Relaxed structures from a DFT study of an ordered monolayer of the alkyne C8H6 (R-C≡CH → RCC* + ½ H2, R = phenyl) on bare W(110)

They can include metastable forms, forms that only their symmetry keeps from distorting, and reference structures, such as a clean host or a free molecule. Many lattices were held, and may come from another functional. Learned potentials proposed many of the starting structures, and made any amorphous part.

A slab (16 C, 10 H and 24 W atoms), relaxed in rev-vdW-DF2 with the first 12 atoms held:
50
Lattice="5.4756 7.7436 0 -3.6504 2.5812 0 0 0 36" pbc="T T F"
W -1.825 1.291 1
W 0.913 1.291 1
W 0 3.872 1
W 2.738 3.872 1
W 1.825 6.453 1
W 4.563 6.453 1
W 0 0 3.235
W -0.913 2.581 3.235
W 1.825 2.581 3.235
W 0.913 5.162 3.235
W 3.65 5.162 3.235
W 2.738 7.744 3.235
W -1.822 1.296 5.481
W -2.736 3.871 5.5
W -0.005 3.867 5.479
W 2.741 3.878 5.478
W 4.56 6.448 5.481
W 1.827 6.451 5.5
W -1.82 5.162 7.68
W 0.915 5.159 7.68
W 2.742 7.744 7.681
W 1.827 10.32 7.682
W -0.93 2.597 7.804
W 3.629 5.174 7.803
C 0.374 1.665 9
C 1.294 6.837 9
C -2.144 3.485 9.386
C 2.389 6.022 9.385
C -1.887 3.29 10.841
H 0.202 3.849 10.768
C 2.659 5.847 10.84
H -0.816 6.273 10.769
H 5.191 7.877 11.244
H 2.511 7.969 11.242
C -0.627 3.534 11.409
C 2.854 4.579 11.409
C -2.945 2.893 11.675
C 2.677 6.977 11.674
C -0.432 3.386 12.781
C 3.062 4.446 12.781
C -2.742 2.733 13.046
C 2.9 6.841 13.044
H 0.557 3.578 13.204
H -0.436 6.031 13.204
C -1.487 2.982 13.604
C 3.088 5.576 13.603
H 2.912 7.735 13.673
H 1.896 10.166 13.676
H -1.328 2.86 14.679
H 3.257 5.468 14.678

A slab (16 C, 10 H and 24 W atoms), relaxed in rev-vdW-DF2 with the first 12 atoms held:
50
Lattice="5.4756 7.7436 0 -3.6504 2.5812 0 0 0 36" pbc="T T F"
W -1.825 1.291 1
W 0.913 1.291 1
W 0 3.872 1
W 2.738 3.872 1
W 1.825 6.453 1
W 4.563 6.453 1
W 0 0 3.235
W -0.913 2.581 3.235
W 1.825 2.581 3.235
W 0.913 5.162 3.235
W 3.65 5.162 3.235
W 2.738 7.744 3.235
W -1.815 1.291 5.431
W 0.909 1.29 5.497
W -0.002 3.87 5.474
W 2.74 3.875 5.543
W 1.836 6.461 5.473
W 4.566 6.461 5.5
W -0.004 0.022 7.644
W -0.962 2.53 7.697
W 1.736 2.525 7.726
W 2.745 7.759 7.671
W 0.848 5.109 7.792
W 3.619 5.218 7.794
C 1.268 6.943 8.993
C -0.377 4.208 9.095
C 2.326 6.085 9.36
C -1.511 3.583 9.541
H 5.101 8.004 10.47
H -0.884 6.283 10.684
C 2.465 5.84 10.828
C -1.958 3.347 10.911
C -3.255 2.934 11.252
H 2.142 7.926 11.304
C 2.628 4.552 11.359
H 0.017 3.795 11.674
C 2.278 6.919 11.708
C -0.999 3.487 11.938
C -3.582 2.669 12.58
C 2.581 4.349 12.738
H 4.53 7.518 12.829
H -0.956 5.918 13.133
C 2.245 6.714 13.087
C -1.327 3.209 13.261
C -2.623 2.801 13.588
C 2.388 5.426 13.608
H 2.087 7.568 13.751
H -0.56 3.302 14.035
H -2.889 2.586 14.626
H 2.349 5.259 14.687

A slab (24 W atoms), relaxed in rev-vdW-DF2 with the first 12 atoms held:
24
Lattice="5.4756 7.7436 0 -3.6504 2.5812 0 0 0 36" pbc="T T F"
W -1.825 1.291 1
W 0.913 1.291 1
W 0 3.872 1
W 2.738 3.872 1
W 1.825 6.453 1
W 4.563 6.453 1
W 0 0 3.235
W -0.913 2.581 3.235
W 1.825 2.581 3.235
W 0.913 5.162 3.235
W 3.65 5.162 3.235
W 2.738 7.744 3.235
W -1.825 1.29 5.489
W 0.912 1.291 5.488
W 0 3.872 5.488
W 2.737 3.872 5.488
W 1.825 6.453 5.488
W 4.564 6.454 5.489
W -0.911 2.581 7.663
W 1.825 2.584 7.661
W 0.913 5.163 7.661
W 0.001 7.743 7.663
W 2.738 7.746 7.662
W 5.474 7.743 7.662

A slab (16 C, 10 H and 28 W atoms), relaxed in rev-vdW-DF2 with the first 14 atoms held:
54
Lattice="-9.1259 2.5812 0 -0.9126 -5.1624 0 0 0 36" pbc="T T F"
W -2.738 -3.872 1
W -9.126 -1.291 1
W -6.388 -1.291 1
W -3.65 -1.291 1
W -0.913 -1.291 1
W -7.301 1.291 1
W -4.563 1.291 1
W -7.301 -2.581 3.235
W -4.563 -2.581 3.235
W -1.825 -2.581 3.235
W -8.213 0 3.235
W -5.476 0 3.235
W -2.738 0 3.235
W 0 0 3.235
W -5.48 -3.867 5.467
W -2.742 -3.879 5.478
W -9.121 -1.281 5.49
W -6.39 -1.288 5.507
W -3.647 -1.287 5.503
W -0.915 -1.296 5.497
W -7.306 1.281 5.493
W -0.918 -5.157 7.669
W -7.312 -2.586 7.687
W -4.544 -2.615 7.717
W -1.838 -2.565 7.708
W -5.455 -0.003 7.685
W -2.747 0.031 7.698
W -8.181 -0.023 7.837
C -5.809 -1.708 8.983
C -0.37 -1.66 9.028
C -1.498 -0.854 9.28
C -6.918 -0.922 9.407
C -1.938 -0.304 10.592
H -3.799 -1.402 10.672
H -1.076 -4.228 10.796
C -7.169 -0.832 10.876
H -8.005 1.16 10.88
C -2.038 -4.514 11.241
H -6.332 -2.799 11.234
C -3.173 -0.652 11.164
C -7.747 0.292 11.489
C -6.797 -1.92 11.692
C -3.597 -0.044 12.349
C -2.461 -3.917 12.425
H -4.566 -0.32 12.774
H -1.823 -3.174 12.909
C -7.977 0.318 12.864
C -3.704 -4.255 12.977
C -7.023 -1.891 13.067
H -8.431 1.206 13.312
H -6.738 -2.752 13.676
C -7.621 -0.775 13.66
H -4.041 -3.769 13.896
H -7.805 -0.755 14.737

A slab (16 C, 10 H and 28 W atoms), relaxed in rev-vdW-DF2 with the first 14 atoms held:
54
Lattice="0 7.7436 0 -6.3882 2.5812 0 0 0 36" pbc="T T F"
W -1.825 1.291 1
W -5.476 3.872 1
W -2.738 3.872 1
W 0 3.872 1
W -3.65 6.453 1
W -0.913 6.453 1
W -4.563 9.034 1
W 0 0 3.235
W -3.65 2.581 3.235
W -0.913 2.581 3.235
W -4.563 5.162 3.235
W -1.825 5.162 3.235
W -5.476 7.744 3.235
W -2.738 7.744 3.235
W -1.837 1.28 5.465
W -5.481 3.866 5.499
W -2.725 3.893 5.47
W -6.383 6.441 5.48
W -0.901 6.448 5.52
W -3.666 6.462 5.51
W -4.555 9.041 5.484
W -0.903 2.579 7.649
W -0.007 0.01 7.712
W -3.68 2.591 7.669
W -1.851 5.133 7.712
W -4.513 5.152 7.732
W -2.684 7.717 7.723
W -5.516 7.77 7.805
C -5.824 5.954 9.017
C -3.901 8.647 9.017
C -0.588 4.149 9.33
C -5.036 9.454 9.316
H -1.032 7.789 10.346
H -2.986 5.032 10.361
C -0.929 4.462 10.741
C -5.333 9.894 10.702
C -2.198 4.934 11.118
C -0.207 7.809 11.071
H -3.317 1.765 11.374
H -5.342 6.529 11.445
C -4.305 2.137 11.663
C -6.333 6.891 11.737
C -0.428 0.557 12.355
C -2.471 5.257 12.446
H -1.415 0.942 12.625
H -3.467 5.615 12.72
C -4.533 2.615 12.951
C -0.222 4.625 13.064
C -5.787 3.124 13.3
C -1.485 5.105 13.423
H -3.72 2.608 13.681
H -5.831 7.09 13.822
H -5.964 3.507 14.308
H -1.698 5.362 14.464

A slab (16 C, 10 H and 28 W atoms), relaxed in rev-vdW-DF2 with the first 14 atoms held:
54
Lattice="4.563 10.3248 0 -3.6504 2.5812 0 0 0 36" pbc="T T F"
W -1.825 1.291 1
W -2.738 3.872 1
W 0 3.872 1
W -0.913 6.453 1
W 1.825 6.453 1
W 0.913 9.034 1
W 3.65 9.034 1
W 0 0 3.235
W -0.913 2.581 3.235
W -1.825 5.162 3.235
W 0.913 5.162 3.235
W 0 7.744 3.235
W 2.738 7.744 3.235
W 1.825 10.325 3.235
W 0.911 9.033 5.435
W -1.826 1.293 5.495
W -2.748 3.864 5.481
W 0.006 3.882 5.482
W -0.913 6.45 5.496
W 1.828 6.46 5.513
W 3.648 9.028 5.511
W 2.757 7.729 7.635
W -0.916 2.582 7.688
W -1.831 5.162 7.684
W 0.012 7.769 7.702
W 1.806 10.309 7.694
W 0.884 5.188 7.809
W 4.527 10.344 7.808
C -1.453 6.852 9.002
C 2.177 11.987 9
C -0.351 6.051 9.382
C 3.294 11.207 9.381
H -0.038 3.711 10.76
H -2.62 3.879 10.814
C -0.042 5.872 10.831
C 3.538 10.95 10.829
H -0.011 7.999 11.222
H 1.522 10.243 11.158
C 0.214 0.901 11.426
C 0.085 4.594 11.396
C 2.495 10.443 11.62
C 0.108 7 11.653
C -3.243 3.255 12.788
C 0.362 4.445 12.753
C 0.403 6.848 13.008
C 2.697 10.201 12.979
H 0.463 3.441 13.173
H -2.269 3.471 13.235
C 0.529 5.572 13.563
H 0.518 7.733 13.637
H 1.875 9.81 13.584
C 3.932 10.481 13.568
H 0.759 5.455 14.625
H 4.088 10.295 14.633

A slab (8 C, 5 H and 16 W atoms), relaxed in rev-vdW-DF2 with the first 8 atoms held:
29
Lattice="5.4756 0 0 -1.8252 5.1624 0 0 0 36" pbc="T T F"
W 0.913 1.291 1
W 3.65 1.291 1
W 0 3.872 1
W 2.738 3.872 1
W 0 0 3.235
W 2.738 0 3.235
W -0.913 2.581 3.235
W 1.825 2.581 3.235
W 0.91 1.296 5.452
W 3.648 1.287 5.51
W 0.004 3.875 5.512
W 2.738 3.871 5.496
W 0.02 0.019 7.699
W 2.724 0.015 7.687
W -0.895 2.568 7.728
W 1.814 2.558 7.718
C 3.316 3.468 9.02
C 2.177 4.274 9.254
C 1.67 4.795 10.555
H 5.075 1.098 10.718
H -0.021 3.457 10.667
C 0.501 4.289 11.146
C 4.159 0.707 11.175
C 3.647 1.284 12.333
C -0.014 4.874 12.305
H -0.945 4.495 12.733
H 4.171 2.123 12.797
C 2.46 0.798 12.895
H 2.039 1.273 13.784

A slab (8 C, 5 H and 16 W atoms), relaxed in rev-vdW-DF2 with the first 8 atoms held:
29
Lattice="-5.4756 0 0 -0.9126 -5.1624 0 0 0 36" pbc="T T F"
W -5.476 -3.872 1
W -2.738 -3.872 1
W -3.65 -1.291 1
W -0.913 -1.291 1
W -4.563 -2.581 3.235
W -1.825 -2.581 3.235
W -2.738 0 3.235
W 0 0 3.235
W -5.472 -3.87 5.497
W -2.74 -3.873 5.511
W -3.643 -1.281 5.482
W -0.908 -1.302 5.47
W -4.535 -2.601 7.715
W -1.831 -2.532 7.724
W -2.741 -0.019 7.703
W -0.015 -0.004 7.678
C -6.058 -3.483 8.99
C -4.921 -4.277 9.324
H -1.957 -0.64 10.326
C -4.571 -4.524 10.747
C -2.566 -0.169 11.109
H -0.721 -3.313 11.499
C -5.336 -3.933 11.771
C -2.243 -0.38 12.448
H -1.384 -1.005 12.705
C -5.012 -4.141 13.11
C -3.921 -4.945 13.454
H -5.617 -3.673 13.891
H -3.668 -5.108 14.504

A slab (8 C, 5 H and 16 W atoms), relaxed in rev-vdW-DF2 with the first 8 atoms held:
29
Lattice="5.4756 0 0 -1.8252 5.1624 0 0 0 36" pbc="T T F"
W 0.913 1.291 1
W 3.65 1.291 1
W 0 3.872 1
W 2.738 3.872 1
W 0 0 3.235
W 2.738 0 3.235
W -0.913 2.581 3.235
W 1.825 2.581 3.235
W 0.916 1.286 5.453
W 3.654 1.294 5.512
W -0.004 3.869 5.512
W 2.738 3.872 5.497
W 0.015 0.023 7.719
W 2.722 0.013 7.729
W -0.897 2.567 7.69
W 1.807 2.562 7.702
C 2.163 4.275 9.019
C 3.303 3.472 9.258
C 3.787 2.968 10.575
H 2.182 1.53 10.749
H 0.025 4.279 10.677
C 3.091 1.926 11.214
C -0.525 3.476 11.174
C 3.559 1.394 12.412
C -0.056 2.936 12.373
H 0.868 3.321 12.813
H 3.007 0.584 12.895
C 4.733 1.89 12.991
H -0.363 1.457 13.92
